Relaxed structures: Cmcm Nb2B3(010) on P4/mmm TiAl(001)

4 cells of Nb2B3(010) on 5 of TiAl(001), with [100] along [120]; the film is strained by +0.4% and −5.0% in the plane and +1.4% along its normal. The learned potential PET-MAD placed the film on the substrate, for up to three pairs of terminations. DFT then relaxed up to 6 Å on each side of the interface, with the rest of the substrate held and the rest of the film rigid, and the same atoms of each slab alone.

The interface (15 Al, 48 B, 32 Nb and 15 Ti atoms), relaxed in r2SCAN+rVV10:
110
Lattice="2.8062 5.6124 0 -5.6124 2.8062 0 0 0 43.2" pbc="T T F"
Al -1.406 1.404 6.628
Al -4.212 4.21 6.628
Al -1.406 4.21 6.628
Al 1.4 4.21 6.628
Al -1.406 7.016 6.628
Ti -0.001 0 8.54
Ti -2.808 2.806 8.54
Ti -0.001 2.806 8.54
Ti -2.808 5.612 8.54
Ti -0.002 5.612 8.54
Al -1.405 1.403 10.579
Al -4.211 4.209 10.579
Al -1.405 4.209 10.579
Al 1.402 4.209 10.579
Al -1.405 7.015 10.579
Ti -2.798 2.814 12.576
Ti 0.004 2.796 12.58
Ti -2.807 5.613 12.611
Ti -0.006 5.623 12.58
Ti 2.797 5.605 12.577
Al -4.279 4.114 14.576
Al -1.31 4.141 14.575
Al 1.308 4.28 14.576
Al -1.333 7.11 14.575
Al -1.403 1.404 14.711
Ti -2.807 5.614 16.111
Ti 0.385 2.46 16.88
Ti -2.468 3.185 16.882
Ti 2.478 5.238 16.878
Ti -0.384 5.959 16.88
Nb -2.803 5.614 18.844
Nb -1.399 1.405 18.878
Nb -4.205 2.808 18.905
Nb 0.004 4.211 18.903
B -2.098 3.515 19.648
B 2.105 4.906 19.648
B 0.71 2.107 19.651
B -0.702 6.314 19.651
B -0.699 2.81 20.597
B -3.502 4.215 20.591
B 0.706 5.611 20.597
B -2.103 7.012 20.591
Nb 0.005 0.707 21.526
Nb -2.803 2.102 21.526
Nb 1.414 3.51 21.529
Nb -1.406 4.912 21.529
B -0.697 2.807 22.432
B -3.503 4.212 22.431
B 0.705 5.614 22.432
B -2.102 7.016 22.431
B 0.707 2.107 23.337
B -2.102 3.508 23.338
B 2.11 4.913 23.338
B -0.699 6.314 23.337
Nb -1.399 1.405 24.25
Nb -4.205 2.808 24.25
Nb 0.004 4.211 24.25
Nb -2.802 5.614 24.25
B 0.705 2.106 25.165
B -2.102 3.509 25.165
B 2.108 4.912 25.165
B -0.699 6.315 25.165
B -0.699 2.807 26.137
B -3.505 4.21 26.137
B 0.704 5.613 26.137
B -2.102 7.016 26.137
Nb 0.003 0.702 26.884
Nb -2.803 2.105 26.884
Nb 1.406 3.508 26.884
Nb -1.4 4.911 26.884
Nb -0.699 2.806 28.753
Nb -3.505 4.209 28.753
Nb 0.704 5.612 28.753
Nb -2.102 7.015 28.753
B 0.003 0.702 29.502
B -2.803 2.105 29.502
B 1.407 3.508 29.502
B -1.4 4.911 29.502
B -1.399 1.404 30.473
B -4.206 2.808 30.473
B 0.004 4.211 30.473
B -2.803 5.614 30.473
Nb 0.706 2.106 31.387
Nb -2.1 3.51 31.387
Nb 2.109 4.913 31.387
Nb -0.697 6.316 31.387
B -1.401 1.404 32.281
B -4.207 2.807 32.281
B 0.003 4.21 32.281
B -2.804 5.613 32.281
B 0.002 0.702 33.186
B -2.805 2.105 33.186
B 1.405 3.508 33.186
B -1.401 4.912 33.186
Nb -0.699 2.808 34.077
Nb -3.505 4.211 34.077
Nb 0.704 5.614 34.077
Nb -2.102 7.017 34.077
B 0.002 0.701 35
B -2.804 2.104 35
B 1.405 3.507 35
B -1.401 4.91 35
B -1.401 1.4 35.958
B -4.208 2.803 35.958
B 0.002 4.207 35.958
B -2.805 5.61 35.958
Nb 0.704 2.103 36.67
Nb -2.103 3.506 36.67
Nb 2.107 4.91 36.67
Nb -0.699 6.313 36.67

The strained slab of Cmcm Nb2B3(010) alone (48 B and 32 Nb atoms), relaxed in r2SCAN+rVV10:
80
Lattice="2.8062 5.6124 0 -5.6124 2.8062 0 0 0 30.72" pbc="T T F"
Nb -1.397 1.406 6.449
Nb -4.202 2.809 6.449
Nb 0.007 4.212 6.449
Nb -2.799 5.615 6.449
B 0.708 2.107 7.192
B -2.098 3.511 7.193
B 2.111 4.914 7.192
B -0.695 6.317 7.193
B -0.695 2.809 8.102
B -3.501 4.212 8.102
B 0.708 5.615 8.102
B -2.098 7.018 8.102
Nb 0.007 0.704 9.065
Nb -2.799 2.108 9.065
Nb 1.41 3.51 9.065
Nb -1.396 4.914 9.065
B -0.695 2.809 9.974
B -3.501 4.212 9.974
B 0.709 5.615 9.974
B -2.098 7.019 9.974
B 0.708 2.107 10.874
B -2.098 3.511 10.874
B 2.111 4.914 10.874
B -0.695 6.317 10.874
Nb -1.396 1.406 11.791
Nb -4.202 2.809 11.791
Nb 0.007 4.212 11.791
Nb -2.799 5.616 11.791
B 0.707 2.107 12.707
B -2.099 3.51 12.707
B 2.11 4.913 12.707
B -0.696 6.316 12.707
B -0.696 2.808 13.679
B -3.502 4.211 13.679
B 0.707 5.614 13.679
B -2.099 7.017 13.679
Nb 0.006 0.703 14.425
Nb -2.801 2.106 14.425
Nb 1.409 3.509 14.425
Nb -1.397 4.912 14.425
Nb -0.696 2.808 16.295
Nb -3.502 4.211 16.295
Nb 0.707 5.614 16.295
Nb -2.099 7.017 16.295
B 0.006 0.703 17.044
B -2.8 2.106 17.044
B 1.409 3.509 17.044
B -1.397 4.912 17.044
B -1.397 1.406 18.015
B -4.203 2.809 18.015
B 0.006 4.212 18.015
B -2.8 5.615 18.015
Nb 0.709 2.108 18.928
Nb -2.097 3.511 18.928
Nb 2.112 4.914 18.928
Nb -0.694 6.317 18.928
B -1.398 1.405 19.823
B -4.204 2.808 19.823
B 0.005 4.211 19.823
B -2.801 5.614 19.823
B 0.004 0.704 20.727
B -2.802 2.107 20.727
B 1.408 3.51 20.727
B -1.399 4.913 20.727
Nb -0.696 2.809 21.619
Nb -3.502 4.212 21.619
Nb 0.707 5.615 21.619
Nb -2.099 7.019 21.619
B 0.005 0.702 22.541
B -2.801 2.105 22.541
B 1.408 3.508 22.541
B -1.398 4.912 22.541
B -1.399 1.402 23.499
B -4.205 2.805 23.499
B 0.004 4.208 23.499
B -2.802 5.611 23.499
Nb 0.707 2.105 24.212
Nb -2.1 3.508 24.212
Nb 2.11 4.911 24.212
Nb -0.697 6.314 24.212

The interface (15 Al, 48 B, 32 Nb and 15 Ti atoms), relaxed in r2SCAN+rVV10:
110
Lattice="2.8062 5.6124 0 -5.6124 2.8062 0 0 0 43.2" pbc="T T F"
Ti -2.811 2.805 6.519
Ti -0.005 2.805 6.519
Ti -2.811 5.611 6.519
Ti -0.005 5.611 6.519
Ti 2.801 5.611 6.519
Al -1.404 1.406 8.439
Al -4.211 4.212 8.439
Al -1.404 4.212 8.439
Al 1.402 4.212 8.439
Al -1.404 7.018 8.439
Ti -0.001 0 10.457
Ti -2.808 2.806 10.457
Ti -0.001 2.806 10.457
Ti -2.808 5.612 10.457
Ti -0.001 5.612 10.457
Al -1.416 1.391 12.462
Al -4.2 4.199 12.463
Al -1.419 4.22 12.463
Al 1.411 4.222 12.462
Al -1.406 7.016 12.47
Ti -0.004 2.807 14.369
Ti 0.005 0.011 14.511
Ti -2.806 2.794 14.513
Ti -2.816 5.626 14.511
Ti -0.016 5.604 14.509
Al -1.283 1.347 16.489
Al -1.464 4.079 16.487
Al -4.157 4.341 16.493
Al 1.271 4.271 16.487
Al -1.414 7.015 16.814
Nb -2.151 2.172 18.875
Nb -4.997 3.49 18.876
Nb -0.66 4.936 18.878
Nb -3.505 6.253 18.879
B -0.022 2.81 19.713
B -2.828 4.213 19.739
B 1.381 5.616 19.736
B -1.425 7.019 19.715
B -1.414 3.528 20.607
B -4.243 4.897 20.607
B -0.018 6.332 20.606
B -2.832 7.706 20.606
Nb -0.729 1.41 21.553
Nb -3.533 2.807 21.558
Nb 0.684 4.209 21.553
Nb -2.124 5.618 21.558
B -1.424 3.513 22.465
B -4.234 4.913 22.465
B -0.023 6.318 22.465
B -2.828 7.72 22.465
B -0.023 2.81 23.369
B -2.829 4.213 23.368
B 1.381 5.616 23.369
B -1.426 7.019 23.371
Nb -2.127 2.108 24.279
Nb -4.933 3.511 24.279
Nb -0.724 4.915 24.279
Nb -3.53 6.318 24.279
B -0.024 2.809 25.194
B -2.83 4.212 25.194
B 1.38 5.615 25.194
B -1.427 7.018 25.194
B -1.427 3.51 26.166
B -4.233 4.913 26.166
B -0.024 6.316 26.166
B -2.83 7.719 26.166
Nb -0.725 1.405 26.913
Nb -3.531 2.808 26.913
Nb 0.678 4.211 26.913
Nb -2.128 5.614 26.913
Nb -1.427 3.51 28.783
Nb -4.233 4.913 28.783
Nb -0.024 6.316 28.783
Nb -2.83 7.719 28.783
B -0.725 1.405 29.531
B -3.531 2.808 29.531
B 0.678 4.211 29.531
B -2.128 5.614 29.531
B -2.127 2.108 30.502
B -4.934 3.511 30.502
B -0.724 4.914 30.502
B -3.53 6.317 30.502
Nb -0.022 2.81 31.416
Nb -2.828 4.213 31.416
Nb 1.381 5.616 31.416
Nb -1.425 7.019 31.416
B -2.128 2.107 32.31
B -4.935 3.51 32.31
B -0.725 4.913 32.31
B -3.532 6.317 32.31
B -0.726 1.406 33.215
B -3.533 2.809 33.215
B 0.677 4.212 33.215
B -2.129 5.615 33.215
Nb -1.427 3.511 34.106
Nb -4.233 4.915 34.106
Nb -0.024 6.318 34.106
Nb -2.83 7.721 34.106
B -0.726 1.404 35.029
B -3.532 2.808 35.029
B 0.677 4.211 35.029
B -2.129 5.614 35.029
B -2.13 2.104 35.987
B -4.936 3.507 35.987
B -0.726 4.91 35.987
B -3.533 6.313 35.987
Nb -0.024 2.807 36.699
Nb -2.831 4.21 36.699
Nb 1.379 5.613 36.699
Nb -1.428 7.016 36.699
